Relaxed surfaces of KCrPO4F (Pna21)

Miller indices refer to the conventional cell with roughly a = 12.8 Å, b = 6.3 Å, c = 10.6 Å. A slab's termination, or an adsorbate's site, needn't be the most stable one. Unless it was free, the lattice is the bulk crystal's, which may come from another functional.

A (011) slab (16 Cr, 16 F, 16 K, 64 O and 16 P atoms, net moment 48 μB), relaxed in r2SCAN+U with the first 48 atoms held:
128
Lattice="12.3043 0 0 0 12.74 0 0 0 26.4886" pbc="T T F"
P 1.777 2.327 11.411
Cr 4.869 3.151 11.419
Cr 11.021 3.219 11.419
P 7.929 4.043 11.411
Cr 1.783 7.834 11.405
Cr 4.883 9.521 11.397
Cr 11.035 9.589 11.397
Cr 7.935 11.276 11.405
O 10.671 7.63 11.631
O 4.519 11.48 11.631
P 10.758 0.003 11.827
O 9.101 3.106 11.773
O 2.949 3.264 11.773
P 4.605 6.367 11.827
O 4.837 1.217 11.854
O 10.989 5.153 11.854
O 3.07 6.503 11.927
F 3.017 9.272 11.921
F 9.169 9.838 11.921
O 9.222 12.607 11.927
O 1.396 1.428 12.59
O 7.548 4.942 12.59
O 1.021 7.798 13.213
O 7.173 11.312 13.213
O 11.258 0.183 13.276
F 11.376 2.9 13.303
F 5.224 3.47 13.303
O 5.106 6.187 13.276
O 5.399 9.474 13.279
O 11.551 9.636 13.279
K 9.031 7.895 13.717
K 2.879 11.215 13.717
K 8.864 1.525 13.994
K 2.712 4.845 13.994
Cr 0.157 1.464 14.111
Cr 6.309 4.906 14.111
P 0.159 8.697 14.103
P 6.311 10.413 14.103
K 5.179 1.332 14.91
K 11.331 5.038 14.91
O 1.221 0.133 15.003
F 1.191 2.902 14.959
F 7.343 3.468 14.959
O 7.373 6.237 15.003
O 11.574 7.805 14.994
O 7.181 9.476 14.968
O 1.028 9.634 14.968
O 5.421 11.305 14.994
F 2.45 2.696 7.762
F 8.602 3.674 7.762
O 4.285 7.948 7.79
O 10.437 11.162 7.79
O 8.532 9.413 7.969
O 2.38 9.697 7.969
K 0.052 8.598 8.114
K 6.204 10.512 8.114
K 11.811 0.407 8.606
K 5.659 5.963 8.606
P 3.356 8.761 8.666
P 9.508 10.349 8.666
Cr 3.425 1.598 8.888
Cr 9.577 4.772 8.888
O 4.516 0.176 9.549
F 4.57 3.006 9.461
F 10.723 3.364 9.461
O 10.668 6.194 9.549
K 8.418 1.344 9.599
K 2.266 5.027 9.599
O 2.527 7.777 9.584
O 10.381 9.421 9.602
O 4.229 9.689 9.602
O 8.679 11.333 9.584
O 2.099 1.374 10.209
O 8.251 4.996 10.209
K 8.256 7.829 10.243
K 2.104 11.281 10.243
O 0.488 6.543 10.744
O 6.64 12.567 10.744
F 0.554 9.27 10.812
F 6.707 9.84 10.812
O 11.04 1.269 10.966
O 6.787 3.099 10.989
O 0.635 3.271 10.989
O 4.888 5.101 10.966
P 11.292 6.382 10.979
P 5.139 12.728 10.979
O 5.257 7.564 11.11
O 11.409 11.546 11.11
O 11.2 1.532 15.573
O 5.048 4.838 15.573
O 9.488 6.562 16.214
O 3.336 12.548 16.214
P 1.806 0.034 16.43
O 7.674 1.155 16.405
O 3.459 3.147 16.417
O 9.611 3.223 16.417
O 1.522 5.215 16.405
P 7.958 6.336 16.43
F 9.509 9.271 16.593
F 3.357 9.839 16.593
Cr 10.842 7.807 16.749
Cr 4.69 11.303 16.749
P 10.848 2.361 16.848
Cr 7.712 3.122 16.794
Cr 1.559 3.248 16.794
P 4.696 4.009 16.848
Cr 7.605 9.542 16.787
Cr 1.453 9.568 16.787
O 1.826 7.687 16.918
O 7.979 11.423 16.918
O 5.847 2.987 17.103
O 11.999 3.383 17.103
O 7.395 7.595 17.146
O 1.243 11.515 17.146
O 1.545 1.308 17.225
O 7.697 5.062 17.225
O 11.952 6.521 17.448
F 11.963 9.275 17.417
F 5.811 9.835 17.417
O 5.8 12.589 17.448
P 7.366 0.035 17.469
P 1.214 6.335 17.469
O 10.584 1.514 18.035
O 4.432 4.856 18.035
K 4.416 7.316 18.017
K 10.568 11.794 18.017
O 7.893 0.352 18.811
O 1.74 6.018 18.811

A (011) slab (16 Cr, 16 F, 16 K, 64 O and 16 P atoms, net moment 48 μB), relaxed in r2SCAN+U with the first 48 atoms held:
128
Lattice="12.3043 0 0 0 12.74 0 0 0 26.4886" pbc="T T F"
P 1.777 2.327 11.411
Cr 4.869 3.151 11.419
Cr 11.021 3.219 11.419
P 7.929 4.043 11.411
Cr 1.783 7.834 11.405
Cr 4.883 9.521 11.397
Cr 11.035 9.589 11.397
Cr 7.935 11.276 11.405
O 10.671 7.63 11.631
O 4.519 11.48 11.631
P 10.758 0.003 11.827
O 9.101 3.106 11.773
O 2.949 3.264 11.773
P 4.605 6.367 11.827
O 4.837 1.217 11.854
O 10.989 5.153 11.854
O 3.07 6.503 11.927
F 3.017 9.272 11.921
F 9.169 9.838 11.921
O 9.222 12.607 11.927
O 1.396 1.428 12.59
O 7.548 4.942 12.59
O 1.021 7.798 13.213
O 7.173 11.312 13.213
O 11.258 0.183 13.276
F 11.376 2.9 13.303
F 5.224 3.47 13.303
O 5.106 6.187 13.276
O 5.399 9.474 13.279
O 11.551 9.636 13.279
K 9.031 7.895 13.717
K 2.879 11.215 13.717
K 8.864 1.525 13.994
K 2.712 4.845 13.994
Cr 0.157 1.464 14.111
Cr 6.309 4.906 14.111
P 0.159 8.697 14.103
P 6.311 10.413 14.103
K 5.179 1.332 14.91
K 11.331 5.038 14.91
O 1.221 0.133 15.003
F 1.191 2.902 14.959
F 7.343 3.468 14.959
O 7.373 6.237 15.003
O 11.574 7.805 14.994
O 7.181 9.476 14.968
O 1.028 9.634 14.968
O 5.421 11.305 14.994
F 2.436 2.696 7.768
F 8.588 3.674 7.768
O 4.322 7.894 7.828
O 10.474 11.216 7.828
O 8.575 9.453 7.928
O 2.423 9.657 7.928
K 0.07 8.608 8.115
K 6.222 10.502 8.115
K 11.841 0.493 8.601
K 5.689 5.877 8.601
P 3.379 8.732 8.665
P 9.531 10.378 8.665
Cr 3.424 1.599 8.888
Cr 9.576 4.771 8.888
O 4.517 0.176 9.549
F 4.574 3.012 9.459
F 10.726 3.358 9.459
O 10.669 6.194 9.549
K 8.421 1.339 9.595
K 2.269 5.031 9.595
O 2.523 7.777 9.586
O 10.387 9.429 9.599
O 4.235 9.681 9.599
O 8.675 11.333 9.586
O 2.096 1.372 10.21
O 8.248 4.998 10.21
K 8.265 7.841 10.208
K 2.113 11.269 10.208
O 0.488 6.543 10.745
O 6.64 12.567 10.745
F 0.556 9.272 10.813
F 6.708 9.838 10.813
O 11.041 1.27 10.969
O 6.787 3.099 10.989
O 0.635 3.271 10.989
O 4.889 5.1 10.969
P 11.291 6.382 10.978
P 5.139 12.728 10.978
O 5.257 7.565 11.114
O 11.409 11.545 11.114
O 11.2 1.525 15.581
O 5.048 4.845 15.581
O 9.489 6.563 16.214
O 3.337 12.547 16.214
P 1.807 0.033 16.428
O 7.676 1.157 16.4
O 3.46 3.143 16.415
O 9.612 3.227 16.415
O 1.524 5.213 16.4
P 7.959 6.337 16.428
F 9.515 9.274 16.586
F 3.363 9.836 16.586
Cr 10.844 7.806 16.748
Cr 4.691 11.304 16.748
P 10.846 2.364 16.849
Cr 7.711 3.125 16.793
Cr 1.559 3.245 16.793
P 4.694 4.006 16.849
Cr 7.611 9.547 16.786
Cr 1.459 9.563 16.786
O 1.833 7.682 16.923
O 7.985 11.428 16.923
O 5.847 2.986 17.101
O 11.999 3.384 17.101
O 7.397 7.598 17.142
O 1.245 11.512 17.142
O 1.545 1.305 17.226
O 7.697 5.065 17.226
O 11.954 6.519 17.443
F 11.968 9.271 17.414
F 5.816 9.839 17.414
O 5.802 12.591 17.443
P 7.367 0.04 17.465
P 1.215 6.33 17.465
K 4.468 7.312 17.91
K 10.62 11.798 17.91
O 10.576 1.521 18.04
O 4.423 4.849 18.04
O 7.885 0.373 18.808
O 1.733 5.997 18.808

A (001) slab (8 Cr, 8 F, 8 K, 32 O and 8 P atoms, net moment 24 μB), relaxed in r2SCAN+U with the first 26 atoms held:
64
Lattice="6.3388 0 0 0 12.74 0 0 0 25.9715" pbc="T T F"
K 5.078 1.332 11.173
K 4.43 7.702 11.173
O 4.377 4.935 11.424
O 5.131 11.305 11.424
P 3.155 4.043 11.727
Cr 0.007 4.906 11.73
P 0.014 10.413 11.727
Cr 3.163 11.276 11.73
O 1.948 4.942 12.008
O 1.221 11.312 12.008
O 3.448 3.106 12.919
O 6.06 9.476 12.919
F 6.151 3.468 13.053
O 6.129 6.237 13.101
F 3.357 9.838 13.053
O 3.379 12.607 13.101
K 1.423 1.525 13.86
K 1.746 7.895 13.86
O 5.129 1.26 14.191
O 4.379 7.63 14.191
P 4.256 0.003 14.366
Cr 4.741 3.219 14.382
P 5.252 6.373 14.366
Cr 4.767 9.589 14.382
O 4.352 5.153 14.578
O 5.156 11.523 14.578
K 3.96 5.455 7.509
K 5.548 11.825 7.509
F 2.877 3.091 7.713
F 0.292 9.461 7.713
O 3.273 0.043 7.956
O 6.235 6.413 7.956
O 1.829 5.124 8.95
O 1.34 11.494 8.95
O 1.322 1.252 9.093
Cr 1.732 3.17 9.132
P 0.898 6.369 9.066
O 1.848 7.622 9.093
Cr 1.438 9.54 9.132
P 2.271 12.739 9.066
F 0.203 3.46 10.385
O 0.18 6.308 10.449
F 2.966 9.83 10.385
O 2.989 12.678 10.449
O 2.932 3.058 10.558
O 0.237 9.428 10.558
O 3.298 0.189 15.592
O 6.21 6.559 15.592
F 3.291 2.996 15.702
O 6.202 3.191 15.7
F 6.218 9.366 15.702
O 3.306 9.561 15.7
K 2.023 5.133 16.494
K 1.146 11.503 16.494
O 1.273 1.417 16.864
Cr 3.283 1.543 16.902
O 1.896 7.787 16.864
Cr 6.225 7.914 16.902
P 0.115 2.493 17.07
P 3.054 8.863 17.07
O 5.115 1.711 17.424
O 4.393 8.081 17.424
O 0.554 3.483 18.093
O 2.616 9.853 18.093

A (101) slab (16 Cr, 16 F, 16 K, 64 O and 16 P atoms, net moment 48 μB), relaxed in r2SCAN+U with the first 62 atoms held:
128
Lattice="6.3388 0 0 0 16.5385 0 0 0 31.7635" pbc="T T F"
K 1.261 5.74 12.228
K 1.746 1.385 12.476
O 4.377 14.09 12.487
F 0.14 12.298 12.62
Cr 0.007 14.262 12.741
O 2.959 8.098 12.779
O 4.379 1.391 12.899
O 3.421 3.959 12.856
O 1.948 14.467 12.933
O 6.129 16.162 12.949
F 6.199 3.589 12.984
O 2.918 12.104 12.959
O 1.182 9.875 13.226
P 3.155 13.596 13.289
P 5.252 0.535 13.836
P 2.083 8.799 13.84
P 3.184 4.004 14.384
K 4.916 7.304 14.421
O 1.21 7.719 14.507
O 6.236 1.423 14.627
K 5.078 11.154 14.591
O 1.962 3.124 14.719
O 2.89 5.486 14.704
F 6.151 13.998 14.677
O 3.448 13.633 14.805
O 4.352 16.269 14.778
Cr 6.332 3.341 14.936
O 3.067 9.41 14.861
F 0.188 5.293 15.038
O 4.391 3.491 15.173
Cr 1.598 6.332 15.904
Cr 4.741 14.654 15.86
K 1.909 0.833 16.289
O 5.131 9.183 16.549
K 1.423 13.016 16.538
F 3.029 7.391 16.682
O 0.21 3.191 16.841
Cr 3.163 9.355 16.803
O 6.088 15.59 16.918
O 0.251 7.197 17.021
O 1.221 9.56 16.994
O 3.379 11.255 17.011
O 5.129 13.023 16.961
F 3.31 15.221 17.045
O 1.987 4.968 17.287
P 0.014 8.689 17.351
P 1.087 3.892 17.902
P 4.256 12.167 17.898
P 6.324 15.636 18.446
K 4.592 2.397 18.483
O 1.959 2.812 18.569
K 4.43 6.247 18.653
F 3.357 9.091 18.739
O 3.272 13.055 18.689
O 0.279 0.579 18.766
O 5.156 11.362 18.84
O 1.208 14.756 18.781
O 0.103 4.503 18.923
O 6.06 8.726 18.866
Cr 3.176 14.973 18.998
F 2.982 0.386 19.1
O 5.117 15.123 19.235
F 2.929 0.781 8.245
K 1.792 10.624 8.29
O 5.019 2.544 8.38
K 1.279 6.588 8.365
O 0.869 14.116 8.445
Cr 1.591 15.96 8.42
O 0.107 0.535 8.644
O 1.177 2.822 8.68
O 6.256 8.965 8.717
Cr 3.131 2.72 8.775
O 5.156 6.138 8.775
O 3.21 4.536 8.94
F 3.069 8.58 8.919
P 6.272 2.043 9.095
P 4.25 5.458 9.723
P 1.318 13.956 9.932
O 2.363 15.134 9.97
P 6.313 8.935 10.221
O 1.927 12.616 10.284
O 3.287 6.346 10.549
O 6.077 2.004 10.626
F 3.332 2.253 10.595
K 4.639 12.095 10.615
K 4.606 16.214 10.641
O 5.054 4.554 10.708
O 1.133 8.039 10.745
O 0.283 10.436 10.651
Cr 3.124 8.257 10.777
O 0.097 14.29 10.797
O 5.045 8.509 10.968
F 2.944 10.234 10.972
Cr 4.762 3.033 11.793
Cr 1.552 11.194 11.848
Cr 4.768 9.779 19.913
Cr 1.595 1.403 19.95
O 4.347 4.29 20.548
F 0.056 2.417 20.596
K 1.8 8.297 20.742
K 1.325 12.635 20.729
Cr 6.33 4.279 20.858
O 2.933 14.876 20.898
O 1.893 4.603 21.001
O 4.517 8.013 20.992
O 3.385 10.532 21.001
O 2.953 2.288 21.101
F 6.247 10.351 21.078
O 1.312 0.235 21.354
P 3.13 3.772 21.351
K 5.015 0.14 21.657
O 5.867 6.027 21.844
P 1.997 15.508 22.007
P 5.198 7.459 22.221
O 0.812 14.639 22.36
P 3.268 10.771 22.561
F 6.138 3.734 22.774
O 0.024 8.242 22.765
O 3.173 12.227 22.846
O 3.479 4.033 22.858
O 1.986 9.982 22.973
Cr 0.053 10.205 22.969
O 2.918 15.898 23.136
Cr 4.899 5.121 23.225
O 4.479 10.055 23.23
O 4.244 6.901 23.316
F 0.098 11.972 23.355
K 4.838 13.932 23.625

A (210) slab (24 Cr, 24 F, 24 K, 96 O and 24 P atoms, net moment 72 μB), relaxed in r2SCAN+U with the first 84 atoms held:
192
Lattice="10.5459 0 0 0 17.973 0 0 0 29.1496" pbc="T T F"
F 4.548 8.95 12.028
O 1.81 9.194 12.075
O 9.706 13.488 12.126
O 4.686 0.301 12.207
O 0.315 2.691 12.172
K 2.751 15.859 12.166
K 8.024 2.475 12.261
O 3.47 2.863 12.308
O 8.742 6.256 12.349
F 7.217 8.72 12.261
O 7.266 13.788 12.273
F 1.944 0.399 12.395
K 2.751 6.644 12.395
O 9.959 8.819 12.449
O 1.993 13.304 12.383
O 5.588 6.429 12.484
K 8.024 11.233 12.49
O 4.433 13.604 12.53
F 9.821 0.17 12.629
O 7.083 17.899 12.582
O 0.315 11.145 12.707
P 0.619 9.651 12.944
O 3.47 11.282 12.878
P 3.257 12.782 13.101
Cr 8.547 7.901 13.436
Cr 5.894 14.579 13.365
Cr 8.547 16.906 13.418
Cr 0.621 1.282 13.547
P 3.257 3.093 13.807
P 5.892 6.199 13.979
O 3.082 4.6 14.075
K 0.064 4.614 14.161
O 6.172 4.71 14.201
F 7.217 15.735 14.242
O 1.993 2.378 14.332
O 9.959 15.924 14.34
O 7.083 7.07 14.433
O 0.9 9.437 14.433
O 9.706 2.122 14.518
K 5.337 9.477 14.529
O 8.355 9.564 14.543
F 4.548 15.503 14.473
O 4.433 2.526 14.632
K 0.064 13.144 14.621
O 3.082 13.057 14.606
F 9.821 7.118 14.677
O 6.172 13.184 14.716
O 1.81 15.551 14.717
O 7.266 2.27 14.817
O 4.686 6.697 14.81
F 1.944 6.886 14.908
O 0.9 17.911 14.948
K 5.337 0.034 14.988
O 8.355 0.048 15.075
P 0.619 16.422 15.17
P 8.53 1.555 15.343
Cr 5.894 3.366 15.603
Cr 3.274 5.715 15.732
Cr 3.274 14.72 15.713
Cr 0.621 8.042 15.784
P 8.53 9.839 16.049
P 5.892 12.97 16.206
O 8.742 11.339 16.271
O 5.588 11.476 16.443
F 4.548 4.478 16.521
O 1.81 4.722 16.568
O 9.706 9.017 16.619
K 2.751 11.388 16.659
O 4.686 13.802 16.7
O 0.315 16.192 16.665
O 8.742 1.785 16.842
F 7.217 4.249 16.755
O 7.266 9.317 16.766
K 8.024 15.977 16.754
O 3.47 16.365 16.801
K 2.751 2.173 16.888
O 9.959 4.347 16.943
O 1.993 8.833 16.876
F 1.944 13.901 16.888
O 5.588 1.958 16.978
K 8.024 6.762 16.983
O 4.433 9.133 17.023
O 7.083 13.427 17.075
F 9.821 13.671 17.122
K 7.437 15.945 7.185
O 8.013 0.54 7.516
K 6.175 7.056 7.727
O 7.158 3.227 7.789
O 3.639 7.372 7.801
F 1.74 4.734 7.906
O 9.281 13.14 7.97
O 5.262 0.499 8.089
Cr 6.841 1.5 8.104
F 9.63 4.697 8.157
O 6.332 11.222 8.213
O 9.727 15.587 8.46
O 5.039 16.013 8.587
Cr 8.233 11.696 8.934
P 9.753 14.188 8.972
Cr 8.519 3.448 9.064
Cr 0.621 5.552 9.093
P 4.878 17.391 9.135
P 3.262 7.576 9.226
K 3.732 4.292 9.463
O 5.888 8.967 9.47
P 5.979 10.494 9.534
O 1.91 6.861 9.616
O 3.015 9.043 9.639
K 10.057 17.803 9.748
F 7.489 1.921 9.84
O 10.059 2.539 9.797
K 0.259 9.029 9.797
O 0.445 13.839 9.801
K 5.131 13.711 9.91
O 3.571 17.673 9.866
O 9.748 6.569 10.025
O 8.428 14.074 10.063
O 1.866 2.055 10.214
F 4.683 2.123 10.152
O 4.335 6.913 10.18
O 4.742 11.098 10.223
F 9.835 11.469 10.168
O 6.103 17.596 10.24
O 7.291 6.782 10.271
O 7.255 10.82 10.345
F 1.972 11.408 10.409
O 1.027 4.427 10.569
O 8.339 4.536 10.61
P 0.703 2.918 10.702
P 8.534 6.066 10.833
Cr 5.839 7.769 11.092
Cr 3.372 1.285 11.167
Cr 3.28 10.18 11.195
Cr 0.595 12.464 11.256
P 8.545 14.332 11.631
O 8.734 15.827 11.801
P 5.866 17.419 11.8
O 5.572 15.934 11.984
O 0.299 6.687 17.166
P 0.594 5.202 17.349
O 3.462 6.794 17.349
P 3.272 8.289 17.519
Cr 5.868 10.157 17.894
Cr 8.645 3.363 17.982
Cr 8.553 12.441 17.955
Cr 0.566 14.852 18.057
P 3.261 16.555 18.317
P 5.976 1.73 18.447
O 3.066 0.112 18.539
O 6.299 0.221 18.581
F 7.245 11.213 18.741
O 1.982 11.801 18.805
O 7.139 2.593 18.936
O 0.83 5.025 18.91
O 10.015 11.523 18.927
O 2.018 15.839 18.879
F 9.956 2.525 18.997
F 4.562 11.152 18.982
O 9.608 15.708 18.97
O 3.155 8.547 19.086
O 4.475 16.052 19.124
K 10.404 8.91 19.239
F 2.216 2.727 19.31
O 8.844 4.948 19.284
O 5.718 8.782 19.349
O 4.786 2.109 19.353
K 4.784 4.818 19.402
K 5.532 13.592 19.352
O 8.288 13.578 19.511
O 7.183 15.76 19.533
P 0.706 12.127 19.615
K 9.005 0.356 19.686
O 0.615 13.654 19.68
P 8.535 15.045 19.924
P 10.151 5.23 20.014
Cr 3.246 1.2 20.085
Cr 5.894 17.069 20.056
P 4.48 8.433 20.178
Cr 2.96 10.925 20.215
O 10.312 6.608 20.563
O 4.454 7.034 20.689
O 1.059 11.399 20.937
Cr 1.568 3.148 21.046
F 4.357 17.924 20.993
O 10.535 4.149 21.06
O 4.008 9.481 21.18
F 7.013 17.887 21.244
O 8.912 15.249 21.349
O 1.885 1.421 21.36
K 0.902 15.565 21.423
O 2.74 4.108 21.634
K 2.164 6.676 21.965
